Relaxed structures from a DFT study of Ag substituting for Al at the Σ5 (210)[001] symmetric tilt grain boundary in L12 Al3Sc

They can include metastable forms and reference structures, such as a clean host or a free molecule. Learned potentials proposed many of the starting structures, and made any amorphous part.

A slab (1 Ag, 125 Al and 42 Sc atoms), relaxed in r2SCAN with the first 24 atoms held:
168
Lattice="12.2598 0 0 0 9.1379 0 0 0 38.92" pbc="T T F"
Al 0.001 6.84 17.536
Al 4.088 6.84 17.536
Al 8.174 6.84 17.536
Al 2.044 8.568 18.208
Al 6.131 8.568 18.208
Al 10.217 8.568 18.208
Sc 0.001 3.914 18.576
Sc 4.088 3.914 18.576
Sc 8.174 3.914 18.576
Al 2.044 6.105 19.265
Al 6.131 6.105 19.265
Al 10.217 6.105 19.265
Al 2.044 1.536 19.653
Al 6.131 1.536 19.653
Al 10.217 1.536 19.653
Sc 0.001 8.483 20.342
Sc 4.088 8.483 20.342
Sc 8.174 8.483 20.342
Al 2.044 3.999 20.71
Al 6.131 3.999 20.71
Al 10.217 3.999 20.71
Al 0.001 2.271 21.382
Al 4.088 2.271 21.382
Al 8.174 2.271 21.382
Al 2.038 7.725 6.487
Al 6.124 7.725 6.487
Al 10.211 7.725 6.487
Sc 4.082 0.47 7.267
Sc 8.169 0.47 7.267
Sc 12.256 0.47 7.267
Al 2.037 5.139 7.475
Al 6.124 5.139 7.475
Al 10.21 5.139 7.475
Al 4.082 6.817 8.108
Al 8.169 6.817 8.107
Al 12.255 6.817 8.108
Al 2.041 2.315 8.264
Al 6.128 2.315 8.263
Al 10.214 2.315 8.264
Al 2.04 8.663 9.115
Al 6.126 8.663 9.115
Al 10.213 8.663 9.115
Sc 4.083 4.135 9.235
Sc 8.169 4.135 9.235
Sc 12.256 4.135 9.235
Al 4.083 1.383 10.033
Al 8.17 1.383 10.033
Al 12.256 1.383 10.033
Al 2.039 5.971 10.124
Al 6.126 5.971 10.124
Al 10.212 5.971 10.124
Al 2.04 3.203 11.011
Al 6.127 3.203 11.011
Al 10.213 3.203 11.011
Sc 4.083 7.793 11.015
Sc 8.169 7.793 11.015
Sc 12.256 7.793 11.015
Al 2.041 0.481 11.903
Al 6.127 0.481 11.903
Al 10.214 0.481 11.903
Al 4.083 5.05 11.949
Al 8.17 5.05 11.949
Al 12.256 5.05 11.949
Sc 4.084 2.303 12.836
Sc 8.17 2.303 12.836
Sc 12.257 2.303 12.836
Al 2.041 6.87 12.857
Al 6.128 6.87 12.856
Al 10.214 6.87 12.856
Al 2.041 4.132 13.797
Al 6.128 4.132 13.797
Al 10.214 4.132 13.797
Al 4.084 8.699 13.763
Al 8.17 8.699 13.763
Al 12.257 8.699 13.763
Al 2.04 1.373 14.643
Al 6.127 1.372 14.643
Al 10.214 1.373 14.643
Sc 4.084 5.967 14.719
Sc 8.171 5.967 14.719
Sc 12.257 5.967 14.719
Al -0.001 3.234 15.617
Al 4.086 3.234 15.617
Al 8.172 3.234 15.617
Al 2.041 7.783 15.585
Al 6.127 7.783 15.585
Al 10.214 7.783 15.585
Sc 0 0.469 16.505
Sc 4.087 0.468 16.505
Sc 8.173 0.469 16.505
Al 2.042 5.038 16.595
Al 6.129 5.038 16.595
Al 10.215 5.038 16.595
Al 2.044 2.371 17.191
Al 6.13 2.371 17.191
Al 10.216 2.371 17.191
Al 2.043 6.94 21.725
Al 6.13 6.941 21.727
Al 10.217 6.941 21.727
Al 2.042 0.469 22.323
Al 6.129 0.47 22.323
Al 10.215 0.47 22.323
Sc 0 5.038 22.409
Sc 4.087 5.038 22.409
Sc 8.173 5.039 22.409
Al 2.041 3.214 23.335
Al 6.127 3.214 23.332
Al 10.214 3.214 23.333
Al 0 7.802 23.302
Al 4.084 7.802 23.302
Al 8.172 7.804 23.299
Sc 4.083 1.398 24.2
Sc 8.171 1.397 24.198
Sc 12.258 1.398 24.2
Al 2.04 5.94 24.273
Al 6.127 5.941 24.275
Al 10.215 5.941 24.275
Al 2.041 8.701 25.127
Al 6.126 8.7 25.121
Al 10.216 8.7 25.122
Al 0 4.13 25.155
Al 4.082 4.129 25.155
Al 8.17 4.13 25.151
Al 2.041 2.298 26.065
Al 6.126 2.303 26.059
Al 10.215 2.303 26.06
Sc 4.083 6.869 26.083
Sc 8.171 6.871 26.078
Sc 12.258 6.869 26.082
Al 4.081 0.481 26.967
Al 8.169 0.481 26.965
Al 12.257 0.481 26.967
Al 2.041 5.046 27.019
Al 10.216 5.049 27.022
Al 6.125 5.05 27.021
Sc 0.002 3.22 27.905
Sc 4.077 3.22 27.905
Sc 8.169 3.225 27.895
Al 2.041 7.793 27.902
Al 6.13 7.766 27.903
Al 10.212 7.767 27.903
Al 2.04 1.396 28.809
Al 6.133 1.408 28.792
Al 10.207 1.409 28.793
Al 4.094 5.948 28.901
Al 8.17 5.947 28.88
Al 12.247 5.947 28.901
Sc 4.106 8.722 29.677
Sc 8.17 8.703 29.673
Sc 12.234 8.721 29.679
Al 2.04 4.144 29.822
Al 6.126 4.091 29.804
Al 10.213 4.091 29.804
Ag 2.041 6.873 30.569
Al 6.127 6.88 30.641
Al 10.216 6.88 30.641
Al 0.013 2.24 30.82
Al 4.069 2.24 30.82
Al 8.171 2.243 30.797
Al 2.038 0.503 31.445
Al 6.126 0.568 31.443
Al 10.209 0.569 31.444
Sc 8.169 5.036 31.65
Sc 4.118 5.021 31.688
Sc 12.223 5.021 31.686
Al 6.145 3.134 32.433
Al 10.197 3.135 32.435
Al 2.041 3.156 32.423

A slab (1 Ag, 125 Al and 42 Sc atoms), relaxed in r2SCAN with the first 24 atoms held:
168
Lattice="12.2598 0 0 0 9.1379 0 0 0 38.92" pbc="T T F"
Al 0.001 6.84 17.536
Al 4.088 6.84 17.536
Al 8.174 6.84 17.536
Al 2.044 8.568 18.208
Al 6.131 8.568 18.208
Al 10.217 8.568 18.208
Sc 0.001 3.914 18.576
Sc 4.088 3.914 18.576
Sc 8.174 3.914 18.576
Al 2.044 6.105 19.265
Al 6.131 6.105 19.265
Al 10.217 6.105 19.265
Al 2.044 1.536 19.653
Al 6.131 1.536 19.653
Al 10.217 1.536 19.653
Sc 0.001 8.483 20.342
Sc 4.088 8.483 20.342
Sc 8.174 8.483 20.342
Al 2.044 3.999 20.71
Al 6.131 3.999 20.71
Al 10.217 3.999 20.71
Al 0.001 2.271 21.382
Al 4.088 2.271 21.382
Al 8.174 2.271 21.382
Al 2.038 7.72 6.492
Al 6.124 7.72 6.491
Al 10.211 7.72 6.492
Sc 4.082 0.464 7.272
Sc 8.169 0.464 7.272
Sc 12.256 0.464 7.272
Al 2.037 5.133 7.479
Al 6.124 5.133 7.479
Al 10.21 5.133 7.479
Al 4.082 6.811 8.112
Al 8.169 6.811 8.112
Al 12.255 6.811 8.112
Al 2.041 2.31 8.267
Al 6.128 2.31 8.267
Al 10.214 2.31 8.267
Al 2.04 8.658 9.119
Al 6.126 8.658 9.119
Al 10.213 8.658 9.119
Sc 4.083 4.13 9.239
Sc 8.169 4.13 9.239
Sc 12.256 4.13 9.239
Al 4.083 1.379 10.037
Al 8.17 1.379 10.037
Al 12.256 1.379 10.037
Al 2.039 5.966 10.127
Al 6.126 5.966 10.127
Al 10.212 5.966 10.127
Al 2.04 3.199 11.014
Al 6.127 3.199 11.014
Al 10.213 3.199 11.014
Sc 4.083 7.789 11.018
Sc 8.169 7.789 11.018
Sc 12.256 7.789 11.018
Al 2.041 0.477 11.906
Al 6.127 0.477 11.906
Al 10.214 0.477 11.906
Al 4.083 5.047 11.952
Al 8.17 5.047 11.952
Al 12.256 5.047 11.952
Sc 4.084 2.3 12.838
Sc 8.17 2.3 12.838
Sc 12.257 2.3 12.838
Al 2.041 6.867 12.859
Al 6.128 6.867 12.859
Al 10.214 6.867 12.859
Al 2.041 4.129 13.799
Al 6.128 4.129 13.799
Al 10.214 4.129 13.799
Al 4.084 8.696 13.765
Al 8.17 8.696 13.765
Al 12.257 8.696 13.765
Al 2.04 1.37 14.645
Al 6.127 1.37 14.645
Al 10.213 1.371 14.644
Sc 4.084 5.965 14.721
Sc 8.171 5.965 14.721
Sc 12.258 5.965 14.721
Al -0.001 3.232 15.619
Al 4.086 3.232 15.619
Al 8.172 3.232 15.619
Al 2.041 7.782 15.586
Al 6.127 7.782 15.586
Al 10.214 7.782 15.586
Sc 0 0.467 16.506
Sc 4.086 0.468 16.507
Sc 8.173 0.468 16.507
Al 2.042 5.037 16.596
Al 6.129 5.037 16.596
Al 10.216 5.037 16.596
Al 2.043 2.37 17.192
Al 6.13 2.37 17.192
Al 10.216 2.37 17.192
Al 2.043 6.939 21.725
Al 6.13 6.94 21.725
Al 10.217 6.94 21.725
Al 2.042 0.469 22.321
Al 6.129 0.47 22.321
Al 10.216 0.469 22.322
Sc 0 5.037 22.413
Sc 4.087 5.038 22.41
Sc 8.173 5.038 22.41
Al 2.041 3.213 23.332
Al 6.127 3.213 23.332
Al 10.213 3.213 23.331
Al 4.085 7.804 23.298
Al 8.173 7.804 23.298
Al 12.259 7.803 23.298
Sc 4.083 1.398 24.197
Sc 8.171 1.398 24.197
Sc 12.257 1.398 24.197
Al 2.041 5.942 24.273
Al 6.127 5.942 24.273
Al 10.213 5.942 24.272
Al 2.041 8.701 25.118
Al 6.127 8.701 25.117
Al 10.214 8.701 25.117
Al 4.084 4.129 25.154
Al 8.17 4.129 25.153
Al 12.257 4.128 25.158
Al 2.038 2.301 26.061
Al 6.126 2.302 26.059
Al 10.215 2.3 26.06
Sc 4.084 6.871 26.077
Sc 8.17 6.871 26.076
Sc 12.257 6.873 26.077
Al 4.085 0.483 26.962
Al 8.166 0.483 26.962
Al 12.255 0.48 26.962
Al 2.038 5.048 27.016
Al 6.127 5.05 27.014
Al 10.216 5.048 27.015
Sc 4.084 3.224 27.904
Sc 8.167 3.224 27.903
Sc 12.255 3.219 27.911
Al 2.046 7.773 27.894
Al 6.127 7.775 27.9
Al 10.208 7.773 27.893
Al 2.039 1.398 28.776
Al 6.126 1.411 28.793
Al 10.212 1.397 28.775
Al 12.256 5.946 28.874
Al 4.088 5.958 28.879
Al 8.162 5.957 28.878
Sc 4.082 8.72 29.676
Sc 8.169 8.72 29.675
Sc 12.255 8.668 29.654
Al 2.032 4.106 29.806
Al 6.127 4.098 29.803
Al 10.221 4.105 29.807
Al 2.048 6.9 30.628
Al 10.204 6.9 30.629
Al 6.127 6.906 30.654
Al 4.093 2.26 30.82
Al 8.162 2.26 30.82
Ag 12.256 2.255 30.863
Al 2.003 0.614 31.399
Al 6.124 0.579 31.435
Al 10.247 0.612 31.398
Sc 4.08 5.059 31.639
Sc 8.174 5.059 31.64
Sc 12.256 5.139 31.667
Al 2.035 3.209 32.399
Al 6.127 3.178 32.43
Al 10.219 3.207 32.399

A slab (1 Ag, 125 Al and 42 Sc atoms), relaxed in r2SCAN with the first 24 atoms held:
168
Lattice="12.2598 0 0 0 9.1379 0 0 0 38.92" pbc="T T F"
Al 0.001 6.84 17.536
Al 4.088 6.84 17.536
Al 8.174 6.84 17.536
Al 2.044 8.568 18.208
Al 6.131 8.568 18.208
Al 10.217 8.568 18.208
Sc 0.001 3.914 18.576
Sc 4.088 3.914 18.576
Sc 8.174 3.914 18.576
Al 2.044 6.105 19.265
Al 6.131 6.105 19.265
Al 10.217 6.105 19.265
Al 2.044 1.536 19.653
Al 6.131 1.536 19.653
Al 10.217 1.536 19.653
Sc 0.001 8.483 20.342
Sc 4.088 8.483 20.342
Sc 8.174 8.483 20.342
Al 2.044 3.999 20.71
Al 6.131 3.999 20.71
Al 10.217 3.999 20.71
Al 0.001 2.271 21.382
Al 4.088 2.271 21.382
Al 8.174 2.271 21.382
Al 2.038 7.721 6.492
Al 6.124 7.721 6.491
Al 10.211 7.721 6.491
Sc 4.082 0.465 7.273
Sc 8.169 0.465 7.273
Sc 12.255 0.465 7.273
Al 2.037 5.135 7.479
Al 6.124 5.134 7.479
Al 10.21 5.135 7.479
Al 4.082 6.812 8.111
Al 8.168 6.812 8.111
Al 12.255 6.812 8.111
Al 2.041 2.311 8.267
Al 6.127 2.311 8.267
Al 10.214 2.311 8.267
Al 2.039 8.659 9.12
Al 6.126 8.659 9.119
Al 10.213 8.659 9.119
Sc 4.082 4.131 9.239
Sc 8.169 4.131 9.239
Sc 12.256 4.131 9.239
Al 4.083 1.38 10.037
Al 8.17 1.38 10.037
Al 12.256 1.38 10.037
Al 2.039 5.967 10.127
Al 6.126 5.967 10.127
Al 10.212 5.967 10.127
Al 2.04 3.2 11.014
Al 6.127 3.2 11.014
Al 10.213 3.2 11.014
Sc 4.083 7.79 11.018
Sc 8.169 7.79 11.018
Sc 12.256 7.79 11.018
Al 2.04 0.478 11.906
Al 6.127 0.478 11.906
Al 10.214 0.478 11.906
Al 4.083 5.047 11.952
Al 8.169 5.048 11.952
Al 12.256 5.047 11.952
Sc 4.084 2.3 12.838
Sc 8.17 2.3 12.838
Sc 12.257 2.3 12.838
Al 2.041 6.867 12.859
Al 6.127 6.867 12.859
Al 10.214 6.867 12.859
Al 2.041 4.13 13.799
Al 6.128 4.13 13.799
Al 10.214 4.13 13.799
Al 4.084 8.696 13.766
Al 8.17 8.697 13.765
Al 12.257 8.696 13.765
Al 2.04 1.371 14.645
Al 6.127 1.371 14.645
Al 10.213 1.371 14.645
Sc 4.084 5.965 14.721
Sc 8.171 5.965 14.72
Sc 12.257 5.965 14.721
Al -0.001 3.232 15.619
Al 4.086 3.232 15.619
Al 8.172 3.233 15.618
Al 2.041 7.781 15.587
Al 6.127 7.782 15.586
Al 10.213 7.782 15.586
Sc -0.001 0.467 16.507
Sc 4.086 0.468 16.507
Sc 8.173 0.468 16.507
Al 2.042 5.037 16.596
Al 6.129 5.037 16.596
Al 10.215 5.037 16.596
Al 2.043 2.37 17.192
Al 6.13 2.37 17.192
Al 10.216 2.37 17.192
Al 2.043 6.941 21.726
Al 6.128 6.942 21.725
Al 10.218 6.942 21.725
Al 2.042 0.469 22.323
Al 6.128 0.47 22.32
Al 10.217 0.47 22.321
Sc 0.001 5.037 22.414
Sc 4.086 5.038 22.414
Sc 8.173 5.042 22.404
Al 2.041 3.213 23.333
Al 6.128 3.215 23.329
Al 10.214 3.215 23.329
Al 0 7.805 23.299
Al 4.085 7.805 23.299
Al 8.172 7.805 23.297
Sc -0.001 1.402 24.201
Sc 4.083 1.402 24.201
Sc 8.171 1.399 24.194
Al 2.041 5.944 24.278
Al 6.127 5.946 24.272
Al 10.214 5.944 24.272
Al 8.17 4.134 25.148
Al 2.041 8.7 25.122
Al 6.127 8.702 25.116
Al 10.215 8.701 25.115
Al 0 4.133 25.157
Al 4.082 4.133 25.157
Al 2.041 2.305 26.072
Al 6.135 2.303 26.05
Al 10.207 2.302 26.05
Sc 4.084 6.874 26.078
Sc 8.171 6.876 26.077
Sc 12.259 6.874 26.08
Al 4.086 0.479 26.964
Al 8.169 0.485 26.959
Al 12.255 0.479 26.964
Al 2.041 5.047 27.047
Al 6.13 5.056 27.009
Al 10.212 5.056 27.009
Sc 4.127 3.213 27.878
Sc 8.169 3.232 27.894
Sc 12.214 3.213 27.88
Al 2.042 7.78 27.906
Al 6.125 7.776 27.901
Al 10.217 7.774 27.901
Al 2.04 1.414 28.772
Al 6.132 1.406 28.79
Al 10.208 1.407 28.79
Al 4.09 5.949 28.898
Al 12.251 5.949 28.897
Al 8.17 5.958 28.876
Ag 2.041 4.168 29.738
Sc 4.082 8.717 29.677
Sc 8.17 8.714 29.668
Sc 12.259 8.715 29.677
Al 6.123 4.105 29.8
Al 10.216 4.105 29.8
Al 6.134 6.901 30.642
Al 10.208 6.9 30.641
Al 2.042 6.877 30.66
Al 4.097 2.276 30.821
Al 8.171 2.251 30.791
Al 12.243 2.273 30.822
Al 2.039 0.596 31.408
Al 6.129 0.576 31.436
Al 10.208 0.574 31.436
Sc 8.17 5.048 31.644
Sc 4.152 5.079 31.709
Sc 12.189 5.08 31.707
Al 2.04 3.224 32.359
Al 6.152 3.15 32.432
Al 10.187 3.151 32.432

A slab (126 Al and 42 Sc atoms), relaxed in r2SCAN with the first 24 atoms held:
168
Lattice="12.2598 0 0 0 9.1379 0 0 0 38.92" pbc="T T F"
Al 0.001 6.84 17.536
Al 4.088 6.84 17.536
Al 8.174 6.84 17.536
Al 2.044 8.568 18.208
Al 6.131 8.568 18.208
Al 10.217 8.568 18.208
Sc 0.001 3.914 18.576
Sc 4.088 3.914 18.576
Sc 8.174 3.914 18.576
Al 2.044 6.105 19.265
Al 6.131 6.105 19.265
Al 10.217 6.105 19.265
Al 2.044 1.536 19.653
Al 6.131 1.536 19.653
Al 10.217 1.536 19.653
Sc 0.001 8.483 20.342
Sc 4.088 8.483 20.342
Sc 8.174 8.483 20.342
Al 2.044 3.999 20.71
Al 6.131 3.999 20.71
Al 10.217 3.999 20.71
Al 0.001 2.271 21.382
Al 4.088 2.271 21.382
Al 8.174 2.271 21.382
Al 2.038 7.725 6.49
Al 6.125 7.725 6.49
Al 10.211 7.725 6.49
Sc 4.083 0.469 7.272
Sc 8.169 0.469 7.272
Sc 12.256 0.469 7.272
Al 2.037 5.139 7.478
Al 6.124 5.139 7.478
Al 10.211 5.139 7.478
Al 4.082 6.816 8.111
Al 8.169 6.816 8.111
Al 12.256 6.816 8.111
Al 2.041 2.315 8.266
Al 6.128 2.315 8.266
Al 10.214 2.315 8.266
Al 2.04 8.663 9.118
Al 6.126 8.663 9.118
Al 10.213 8.663 9.118
Sc 4.083 4.135 9.237
Sc 8.169 4.135 9.237
Sc 12.256 4.135 9.237
Al 4.083 1.384 10.036
Al 8.17 1.384 10.036
Al 12.257 1.384 10.036
Al 2.039 5.971 10.126
Al 6.126 5.971 10.126
Al 10.213 5.971 10.126
Al 2.04 3.204 11.014
Al 6.127 3.204 11.013
Al 10.214 3.204 11.014
Sc 4.083 7.794 11.017
Sc 8.17 7.794 11.017
Sc 12.256 7.794 11.017
Al 2.041 0.481 11.905
Al 6.127 0.481 11.905
Al 10.214 0.481 11.905
Al 4.083 5.051 11.951
Al 8.17 5.051 11.951
Al 12.256 5.051 11.951
Sc 4.084 2.303 12.838
Sc 8.171 2.303 12.838
Sc 12.257 2.303 12.838
Al 2.041 6.87 12.858
Al 6.128 6.87 12.858
Al 10.214 6.87 12.858
Al 2.041 4.132 13.798
Al 6.128 4.132 13.798
Al 10.214 4.132 13.798
Al 4.084 8.699 13.765
Al 8.17 8.699 13.765
Al 12.257 8.699 13.765
Al 2.04 1.373 14.644
Al 6.127 1.373 14.644
Al 10.214 1.373 14.644
Sc 4.084 5.967 14.72
Sc 8.171 5.967 14.72
Sc 12.258 5.968 14.72
Al -0.001 3.234 15.618
Al 4.086 3.234 15.618
Al 8.172 3.234 15.618
Al 2.041 7.783 15.586
Al 6.127 7.783 15.586
Al 10.214 7.783 15.586
Sc 0 0.469 16.507
Sc 4.086 0.469 16.507
Sc 8.173 0.469 16.507
Al 2.042 5.039 16.596
Al 6.129 5.038 16.595
Al 10.216 5.039 16.596
Al 2.043 2.371 17.192
Al 6.13 2.371 17.192
Al 10.217 2.371 17.192
Al 2.043 6.939 21.726
Al 6.13 6.939 21.726
Al 10.217 6.939 21.726
Al 2.042 0.469 22.322
Al 6.129 0.469 22.322
Al 10.216 0.469 22.322
Sc 0 5.037 22.412
Sc 4.086 5.037 22.412
Sc 8.173 5.037 22.412
Al 2.041 3.213 23.332
Al 6.127 3.213 23.332
Al 10.214 3.213 23.332
Al -0.001 7.802 23.3
Al 4.086 7.802 23.3
Al 8.172 7.802 23.3
Sc 4.084 1.397 24.198
Sc 8.171 1.397 24.198
Sc 12.258 1.397 24.198
Al 2.04 5.94 24.274
Al 6.127 5.94 24.274
Al 10.213 5.94 24.274
Al 2.041 8.699 25.12
Al 6.128 8.699 25.12
Al 10.214 8.699 25.12
Al 4.084 4.128 25.153
Al 8.17 4.128 25.153
Al 12.257 4.128 25.153
Al 2.041 2.299 26.06
Al 6.128 2.299 26.06
Al 10.214 2.299 26.06
Sc 4.084 6.87 26.08
Sc 8.17 6.87 26.081
Sc 12.257 6.87 26.08
Al 4.083 0.479 26.967
Al 8.17 0.479 26.967
Al 12.256 0.479 26.967
Al 2.041 5.047 27.013
Al 6.127 5.047 27.013
Al 10.214 5.047 27.013
Sc 4.083 3.221 27.901
Sc 8.169 3.221 27.901
Sc 12.256 3.221 27.901
Al 2.04 7.769 27.904
Al 6.127 7.769 27.905
Al 10.213 7.769 27.905
Al 2.039 1.398 28.792
Al 6.126 1.398 28.792
Al 10.212 1.398 28.792
Al 4.083 5.949 28.882
Al 8.17 5.949 28.882
Al 12.256 5.949 28.882
Sc 4.082 8.7 29.681
Sc 8.169 8.7 29.68
Sc 12.256 8.7 29.68
Al 2.04 4.091 29.8
Al 6.126 4.09 29.8
Al 10.213 4.09 29.8
Al 2.041 6.88 30.652
Al 6.127 6.88 30.652
Al 10.214 6.88 30.652
Al 4.082 2.244 30.807
Al 8.169 2.243 30.807
Al 12.256 2.244 30.807
Al 2.037 0.566 31.44
Al 6.124 0.566 31.44
Al 10.21 0.566 31.439
Sc 4.082 5.034 31.646
Sc 8.169 5.033 31.646
Sc 12.255 5.034 31.646
Al 2.038 3.153 32.428
Al 6.124 3.152 32.428
Al 10.211 3.152 32.427
